Relaxed surfaces of Ba2Mg2LiAl5N8 (P-1)

Miller indices refer to the conventional cell with roughly a = 6.0 Å, b = 7.7 Å, c = 10.2 Å, alpha = 82.7°, beta = 76.2°, gamma = 79.5°. A slab's termination, or an adsorbate's site, needn't be the most stable one. Unless it was free, the lattice is the bulk crystal's, which may come from another functional.

A (01-1) slab (20 Al, 8 Ba, 4 Li, 8 Mg and 32 N atoms), relaxed in r2SCAN:
72
Lattice="5.9434 0 0 2.135 13.0807 0 0 0 27.1514" pbc="T T F"
Ba 5.555 1.572 7.94
Ba 3.41 7.561 7.914
N 1.944 5.797 8.795
N 7.206 9.118 8.806
N 6.12 12.668 8.786
N 2.687 2.628 9.024
Mg 5.827 10.618 8.995
Al 1.542 4.093 9.156
Mg 6.634 7.268 9.331
Al 2.763 0.808 9.532
N 5.772 3.677 9.82
N 1.054 0.176 10.017
N 4.893 6.851 10.218
N 4.126 10.025 10.201
Al 4.009 3.033 10.35
Al 2.193 9.565 10.304
Al 7.255 12.803 10.267
Li 2.955 6.091 10.518
Li 0.608 2.072 10.925
Al 5.369 5.197 10.931
N 4.205 1.24 10.985
Al 3.573 11.671 10.974
Al 4.403 8.379 11.104
N 7.609 11.193 11.231
N 2.486 8.079 11.516
N 3.623 4.409 11.578
Mg 5.927 10.624 12.3
Mg 2.764 0.911 12.435
N 6.59 5.532 12.445
Al 6.986 7.426 12.542
Al 1.999 4.127 12.632
N 4.412 11.952 12.617
N 1.358 2.392 12.705
N 5.487 8.624 12.671
Ba 5.786 0.076 13.486
Ba 3.976 6.442 13.52
Ba 2.955 9.866 13.632
Ba 4.952 3.151 13.666
N 3.437 0.835 14.447
N 2.519 4.356 14.534
N 1.443 7.684 14.481
Al 4.931 12.181 14.52
Al 5.888 8.882 14.61
Mg 2.031 2.316 14.716
N 6.284 10.776 14.706
Mg 1.003 5.684 14.851
N 4.444 8.229 15.635
N 3.308 11.899 15.574
N 5.264 5.115 15.92
Al 2.528 7.93 16.047
Li 4.187 1.155 16.226
N 0.59 1.987 16.166
Al 3.357 4.637 16.177
Al 7.505 11.111 16.22
Li 3.976 10.217 16.633
Al 0.786 0.194 16.802
Al 4.737 6.743 16.848
Al 5.618 3.505 16.884
N 2.037 9.457 16.933
N 2.805 6.283 16.951
N 3.742 3.052 17.135
N 7.102 12.631 17.331
Al 2.032 2.419 17.62
Mg 6.24 9.04 17.82
Al 5.389 12.215 17.995
N 2.108 0.599 18.127
Mg 1.103 5.69 18.157
N 5.667 7.19 18.345
N 0.81 3.64 18.365
N 4.987 10.511 18.356
Ba 5.184 1.655 19.212
Ba 3.52 8.747 19.237

A (01-1) slab (20 Al, 8 Ba, 4 Li, 8 Mg and 32 N atoms), relaxed in r2SCAN:
72
Lattice="5.9434 0 0 2.135 13.0807 0 0 0 27.3655" pbc="T T F"
Ba 5.561 1.409 8.013
Ba 4.166 5.89 7.996
N 1.95 5.704 8.92
N 6.079 12.677 8.893
N 7.082 9.25 8.979
Mg 5.687 10.624 9.042
N 2.672 2.633 9.118
Al 1.475 4.033 9.276
Mg 6.849 7.359 9.431
Al 2.737 0.815 9.644
N 5.678 3.706 9.835
N 1.015 0.188 10.095
N 4.973 6.815 10.257
Al 2.206 9.605 10.358
N 4.135 10.079 10.417
Al 7.21 12.78 10.385
Al 3.98 3.028 10.469
Li 2.877 6.115 10.722
Li 0.531 2.033 11.036
N 4.188 1.244 11.088
Al 5.387 5.201 11.074
Al 4.398 8.337 11.13
Al 3.54 11.713 11.11
N 7.613 11.23 11.388
N 2.477 8.043 11.562
N 3.65 4.411 11.705
Mg 5.832 10.573 12.217
N 6.627 5.523 12.508
Mg 2.769 0.926 12.559
Al 6.992 7.415 12.648
N 4.417 11.986 12.727
N 1.355 2.394 12.78
Al 2.014 4.133 12.761
N 5.474 8.591 12.763
Ba 5.746 0.046 13.574
Ba 4.003 6.459 13.71
Ba 2.927 9.849 13.656
Ba 4.992 3.181 13.792
N 3.441 0.834 14.586
N 2.513 4.322 14.638
N 1.456 7.717 14.603
Al 4.916 12.175 14.605
Al 5.882 8.893 14.718
Mg 2.027 2.301 14.807
N 6.246 10.785 14.857
Mg 1.098 5.735 15.148
N 3.28 11.897 15.66
N 4.454 8.265 15.804
N 5.26 5.078 15.977
Al 2.532 7.971 16.236
Li 4.265 1.194 16.33
N 0.607 1.983 16.278
Al 3.391 4.595 16.256
Al 7.486 11.107 16.291
Li 4.053 10.193 16.643
Al 0.816 0.199 16.896
N 2.795 6.229 16.948
Al 5.663 3.528 16.981
Al 4.724 6.703 17.008
N 1.958 9.493 17.109
N 3.78 3.039 17.27
N 7.196 12.602 17.53
Al 2.058 2.412 17.722
Mg 6.025 8.949 17.935
Al 5.455 12.275 18.09
N 2.123 0.594 18.248
Mg 1.244 5.684 18.324
N 5.792 7.058 18.386
N 4.98 10.604 18.445
N 0.852 3.631 18.472
Ba 5.178 1.818 19.353
Ba 2.764 10.418 19.37

A (100) slab (20 Al, 8 Ba, 4 Li, 8 Mg and 32 N atoms), relaxed in r2SCAN:
72
Lattice="7.6724 0 0 1.3874 10.1749 0 0 0 27.2356" pbc="T T F"
Ba 1.695 10.013 7.927
Ba 6.234 7.17 8.013
N 1.458 7.461 8.86
N 7.309 4.864 8.973
N 4.115 10.128 9.034
Al 4.45 0.568 9.092
N 5.263 2.207 9.092
Al 6.844 3.116 9.172
Al 1.254 5.694 9.329
Li 3.349 8.072 9.433
N 7.1 9.527 9.645
N 0.442 2.023 9.965
N 4.727 6.88 9.995
Mg 4.007 3.228 10.341
N 2.391 4.676 10.359
Al 8.411 8.29 10.395
Al 1.815 0.671 10.496
Mg 6.342 5.677 10.64
Mg 6.589 0.877 10.84
Mg 5.678 8.456 10.888
Al 1.359 3.27 11.079
Al 3.7 5.837 11.106
N 2.013 9.503 11.307
N 7.401 7.214 11.484
N 2.744 1.947 11.566
N 5.054 4.463 11.658
Li 0.986 5.997 12.447
Al 6.217 3.4 12.614
N 8.065 3.786 12.617
Al 3.131 8.543 12.62
N 4.838 9.332 12.573
Al 3.905 0.953 12.714
N 5.751 1.529 12.662
N 3.035 6.656 12.727
Ba 0.928 1.226 13.643
Ba 3.193 4.003 13.592
Ba 7.583 8.904 13.551
Ba 5.598 6.499 13.685
Al 7.889 4.276 14.522
N 2.474 8.747 14.509
N 3.729 1.442 14.618
Al 5.577 1.828 14.622
N 6.043 3.699 14.574
Al 2.378 6.86 14.616
N 8.343 6.071 14.663
Li 4.523 9.407 14.789
N 6.74 0.765 15.577
N 1.377 3.281 15.669
N 5.78 8.189 15.752
N 3.495 5.901 15.929
Al 1.809 9.567 16.13
Al 2.762 1.958 16.157
Mg 7.503 6.947 16.347
Mg 5.204 4.352 16.396
Mg 6.839 9.726 16.596
Al 2.307 4.557 16.74
Al 4.77 7.113 16.841
N 1.73 0.552 16.877
Mg 7.787 2 16.895
N 8.455 8.523 17.24
N 3.68 3.206 17.271
N 6.081 5.876 17.591
Li 2.16 7.331 17.803
Al 4.255 9.709 17.907
Al 4.95 2.112 18.064
N 6.53 3.021 18.143
Al 7.344 4.661 18.143
N 1.394 5.275 18.202
N 4.485 0.365 18.262
N 4.051 7.943 18.376
Ba 6.948 8.233 19.223
Ba 3.814 5.39 19.308

A (12-2) slab (50 Al, 20 Ba, 10 Li, 20 Mg and 80 N atoms), relaxed in r2SCAN:
180
Lattice="12.9823 0 0 1.8673 13.4953 0 0 0 27.4762" pbc="T T F"
Li 7.864 4.168 8
Al 8.336 10.828 8.119
Al 7.221 0.697 8.217
Al 8.051 7.63 8.173
Mg 3.459 1.243 8.349
Ba 13.074 1.817 8.338
Mg 4.005 4.677 8.342
Al 4.454 7.941 8.345
N 8.985 9.171 8.268
Ba 14.545 11.814 8.263
N 3.243 6.588 8.364
N 6.247 7.578 8.443
Ba 14.137 8.369 8.373
Ba 0.78 5.177 8.511
N 4.089 13.107 8.541
N 2.671 3.092 8.618
N 12.391 10.45 8.598
N 9.281 12.406 8.565
N 5.476 1.043 8.719
N 5.959 4.339 8.738
N 11.729 6.838 8.654
Mg 11.012 8.819 8.736
N 3.908 9.713 8.654
N 6.673 11.281 8.696
N 10.772 0.414 8.77
N 10.915 3.68 8.805
Mg 11.417 12.216 8.771
N 8.065 2.15 8.879
N 8.553 6.001 8.899
Al 4.82 11.381 8.867
Al 9.974 2.09 9.114
Al 10.48 5.525 9.057
Al 6.143 2.69 9.426
Al 6.498 5.962 9.361
Li 6.506 9.334 9.448
Al 7.366 12.805 9.461
Li 3.123 6.515 10.425
Al 3.726 13.246 10.38
Al 2.523 3.068 10.453
Al 3.381 9.831 10.49
Al 12.598 10.307 10.512
Al 11.169 0.216 10.654
Mg 11.61 3.62 10.812
Mg 12.11 7.049 10.752
N 1.485 9.863 10.772
N 4.236 11.49 10.85
N 0.066 0.215 10.859
N 11.384 8.966 10.956
N 10.37 1.916 11.135
N 0.678 3.412 11.077
Ba 8.433 4.108 11.069
N 1.133 6.672 11.11
N 10.788 5.466 11.188
Ba 9.38 10.632 11.162
N 12.087 12.111 11.184
N 2.636 1.304 11.267
N 5.925 2.755 11.325
N 6.128 6.049 11.273
Ba 8.961 7.537 11.274
N 7.414 12.797 11.279
Ba 7.97 0.583 11.358
N 6.825 9.197 11.366
N 3.255 4.504 11.473
Mg 6.162 11.117 11.541
Mg 4.67 1.113 11.582
N 3.73 8.305 11.572
Al 5.123 4.456 11.671
Al 5.621 7.882 11.779
Al 1.705 8.303 11.835
Li 1.777 11.659 11.837
Al 0.781 1.659 11.856
Al 1.38 5.015 11.887
Al 10.09 2.02 13.002
Al 10.682 5.416 13.029
Li 11.367 8.891 12.956
Al 11.637 12.204 13.05
Al 7.741 12.649 13.229
Al 6.364 2.59 13.286
N 8.226 2.536 13.438
Mg 6.807 5.933 13.407
N 9.619 12.226 13.371
Mg 7.265 9.379 13.451
Ba 3.545 6.438 13.645
Ba 4.43 13.006 13.636
N 5.37 0.995 13.744
N 0.676 1.634 13.704
N 5.555 4.276 13.681
N 8.834 5.739 13.672
N 1.263 8.389 13.732
N 9.287 9.036 13.71
N 6.533 11.315 13.656
N 10.328 0.348 13.767
Ba 3.088 2.946 13.831
N 10.781 3.645 13.804
N 1.078 5.108 13.795
N 5.957 7.75 13.772
Ba 4.07 9.873 13.84
N 1.968 11.564 13.82
Mg 12.351 0.005 14.026
N 11.389 6.848 14.038
Mg 12.809 3.45 14.069
N 11.863 10.653 14.105
Al 13.251 6.794 14.19
Al 13.742 10.23 14.247
Al 8.934 3.968 14.448
Al 9.846 10.675 14.426
Li 8.248 0.493 14.521
Al 9.525 7.363 14.474
Al 4.928 1.081 15.641
Al 5.253 4.369 15.589
Al 5.852 7.725 15.62
Li 6.723 11.22 15.639
Al 1.012 1.501 15.697
Al 1.51 4.928 15.805
N 2.902 1.079 15.904
Mg 1.963 8.271 15.894
Mg 2.338 11.762 15.935
N 3.378 4.879 16.004
N 12.79 0.186 16.111
Ba 11.645 8.801 16.119
Ba 10.655 1.847 16.202
N 0.505 3.334 16.203
N 13.69 6.628 16.151
N 3.997 8.08 16.209
N 14.068 10.082 16.197
N 8.827 3.918 16.288
N 9.245 7.468 16.341
N 9.396 10.768 16.292
Ba 12.102 12.247 16.315
N 5.499 2.712 16.366
Ba 11.182 5.275 16.408
N 5.955 5.972 16.399
N 8.231 0.418 16.52
N 6.567 9.169 16.617
N 4.264 11.389 16.627
Mg 7.505 2.335 16.725
Mg 8.005 5.764 16.664
N 7.015 13.016 16.704
Al 8.446 9.168 16.822
Al 4.11 6.316 17.024
Al 8.885 12.572 16.964
Al 5.119 13.048 16.986
Li 3.51 2.868 17.051
Al 4.774 9.633 17.096
Li 0.126 0.049 18.028
Al 14.116 10.074 18.015
Al 13.117 3.421 18.116
Al 13.472 6.694 18.051
Al 9.135 3.858 18.419
Al 9.641 7.294 18.362
N 11.062 3.383 18.577
N 11.551 7.233 18.597
Al 3.68 11.498 18.609
Mg 8.603 0.564 18.741
N 13.656 5.045 18.738
N 8.7 5.704 18.671
N 8.843 8.969 18.707
Mg 10.066 10.663 18.705
N 7.886 2.546 18.822
N 1.157 8.341 18.757
N 1.827 11.598 18.78
N 4.592 13.166 18.823
N 3.962 6.291 18.858
N 4.411 9.772 18.935
N 12.202 10.473 18.911
N 9.091 12.429 18.878
N 0.385 1.806 19.033
Ba 5.852 4.207 18.965
Ba 5.478 1.015 19.103
Al 2.178 1.443 19.131
N 3.39 2.795 19.112
Mg 2.627 4.707 19.135
Ba 6.541 7.567 19.138
Mg 3.174 8.141 19.127
N 10.63 0.212 19.208
Ba 6.938 11.065 19.213
Al 11.564 1.753 19.304
Al 12.394 8.687 19.259
Al 13.146 12.051 19.357
Li 11.751 5.216 19.476

A (100) slab (20 Al, 8 Ba, 4 Li, 8 Mg and 32 N atoms), relaxed in r2SCAN:
72
Lattice="7.6724 0 0 1.3874 10.1749 0 0 0 27.1868" pbc="T T F"
Ba 8.294 8.56 7.844
Ba 3.552 4.19 8.012
N 4.135 1.047 8.933
N 8.271 6.17 8.857
N 6.171 3.541 8.951
Al 4.86 9.478 9.036
N 3.15 8.827 9.068
Al 5.806 1.78 9.154
Al 7.741 4.473 9.347
Li 2.375 6.872 9.48
N 6.17 8.343 9.642
N 7.069 0.72 9.965
N 3.624 5.528 10
N 1.347 3.378 10.244
Al 7.41 7.007 10.317
Mg 2.982 1.845 10.435
Al 2.182 9.554 10.455
Mg 5.283 4.434 10.601
Mg 4.68 7.164 10.669
Mg 7.042 9.698 10.899
Al 0.317 1.99 11.038
Al 2.603 4.525 11.139
N 8.682 8.21 11.306
N 6.431 5.887 11.38
N 1.699 0.645 11.571
N 4.001 3.173 11.656
Li 7.604 4.688 12.43
N 3.864 7.979 12.512
N 4.716 0.238 12.631
Al 5.187 2.115 12.598
N 7.036 2.517 12.59
Al 2.131 7.235 12.584
N 1.962 5.341 12.724
Al 4.269 9.786 12.682
Ba 6.579 7.555 13.49
Ba 2.157 2.676 13.6
Ba 8.964 10.113 13.587
Ba 4.542 5.234 13.696
Al 6.852 3.003 14.505
N 1.486 7.448 14.463
N 2.697 0.098 14.597
Al 4.547 0.499 14.589
N 5.017 2.377 14.556
Al 1.317 5.554 14.602
N 7.257 4.81 14.675
Li 3.517 8.101 14.757
N 7.119 9.616 15.531
N 0.362 1.969 15.616
N 4.69 6.902 15.807
N 2.438 4.579 15.881
Al 8.517 8.264 16.048
Al 1.744 0.624 16.149
Mg 4.079 3.091 16.288
Mg 6.44 5.625 16.518
Mg 5.837 8.355 16.585
Al 1.266 3.235 16.732
Mg 6.751 0.769 16.752
Al 3.71 5.782 16.87
N 2.101 9.411 16.942
N 2.664 1.894 17.222
N 7.496 7.261 17.186
N 4.951 4.447 17.545
Li 1.073 5.917 17.707
Al 3.379 8.316 17.84
Al 3.927 0.835 18.033
N 7.971 3.962 18.118
Al 6.26 3.311 18.151
N 4.949 9.248 18.236
N 5.599 1.568 18.254
N 2.85 6.619 18.33
Ba 7.568 8.599 19.175
Ba 2.827 4.229 19.343

A (01-1) slab (30 Al, 12 Ba, 6 Li, 12 Mg and 48 N atoms), relaxed in r2SCAN with the first 48 atoms held:
108
Lattice="5.9434 0 0 2.135 13.0807 0 0 0 32.8806" pbc="T T F"
Al 2.03 4.104 12.612
N 4.379 11.962 12.607
N 1.396 2.391 12.684
N 5.484 8.639 12.662
Ba 5.791 0.125 13.522
Ba 3.94 6.442 13.48
Ba 4.948 3.102 13.629
Ba 2.99 9.866 13.671
N 3.399 0.837 14.468
N 2.551 4.346 14.544
N 1.446 7.669 14.49
Al 4.901 12.204 14.54
Al 5.912 8.883 14.631
N 6.261 10.782 14.65
Mg 0.991 5.639 14.73
Mg 2.003 2.311 14.752
N 4.449 8.232 15.617
N 3.287 11.893 15.562
N 5.324 5.092 15.903
N 0.373 1.923 15.975
Al 2.536 7.941 16.047
Al 3.419 4.619 16.142
Li 4.252 1.159 16.203
Al 7.458 11.115 16.152
Al 0.803 0.267 16.728
Al 4.841 6.762 16.738
Li 4.009 10.222 16.678
Al 5.724 3.441 16.833
N 1.944 9.458 16.906
N 2.936 6.29 16.978
N 3.812 3.15 17.263
N 7.109 12.569 17.319
Mg 6.257 9.071 18.128
N 2 0.6 18.231
Al 2.349 2.499 18.249
Mg 1.326 5.742 18.15
N 5.709 7.036 18.336
Al 5.495 12.258 18.341
N 0.871 3.713 18.391
N 4.861 10.545 18.413
Ba 5.27 1.516 19.209
Ba 3.313 8.279 19.251
Ba 4.321 4.939 19.4
Ba 2.47 11.256 19.358
N 2.777 2.742 20.219
N 6.864 8.991 20.197
Al 6.231 7.278 20.269
N 6.016 12.5 20.274
Ba 5.562 1.554 7.935
Ba 3.396 7.611 7.92
N 1.949 5.805 8.787
N 7.191 9.118 8.81
N 6.117 12.677 8.791
N 2.69 2.633 9.022
Mg 5.82 10.628 9.013
Al 1.546 4.1 9.143
Mg 6.624 7.264 9.315
Al 2.757 0.812 9.532
N 5.78 3.684 9.818
N 1.046 0.179 10.005
N 4.903 6.856 10.238
N 4.1 10.025 10.179
Al 4.014 3.038 10.338
Al 2.174 9.568 10.313
Al 7.248 12.811 10.277
Li 2.97 6.094 10.498
Li 0.623 2.075 10.911
Al 5.381 5.197 10.932
N 4.207 1.251 10.994
Al 3.555 11.671 10.969
Al 4.404 8.398 11.1
N 7.593 11.197 11.228
N 2.487 8.085 11.523
N 3.633 4.418 11.567
Mg 2.763 0.9 12.438
Mg 5.938 10.656 12.357
N 6.608 5.528 12.464
Al 6.974 7.443 12.524
Al 1.287 3.938 20.356
N 1.653 5.854 20.416
Mg 5.497 10.482 20.443
Mg 2.323 0.726 20.524
N 4.628 6.963 21.314
N 5.773 3.297 21.358
N 0.668 0.184 21.652
Al 3.857 2.984 21.781
Al 2.879 6.184 21.948
N 4.054 10.13 21.886
Al 6.841 12.792 21.911
Li 1.694 9.307 21.969
Li 5.29 5.287 22.383
Al 4.246 8.344 22.542
Al 6.086 1.813 22.568
N 3.358 4.526 22.643
Al 3.147 11.651 22.604
N 4.16 1.356 22.702
N 7.214 11.202 22.876
N 2.481 7.698 23.063
Al 5.503 10.569 23.349
Mg 1.637 4.118 23.566
Al 6.715 7.282 23.738
Mg 2.44 0.753 23.867
N 5.571 8.748 23.859
N 1.07 2.263 24.07
N 6.311 5.576 24.093
N 4.278 11.785 24.09
Ba 2.699 9.827 24.946
Ba 4.864 3.771 24.961
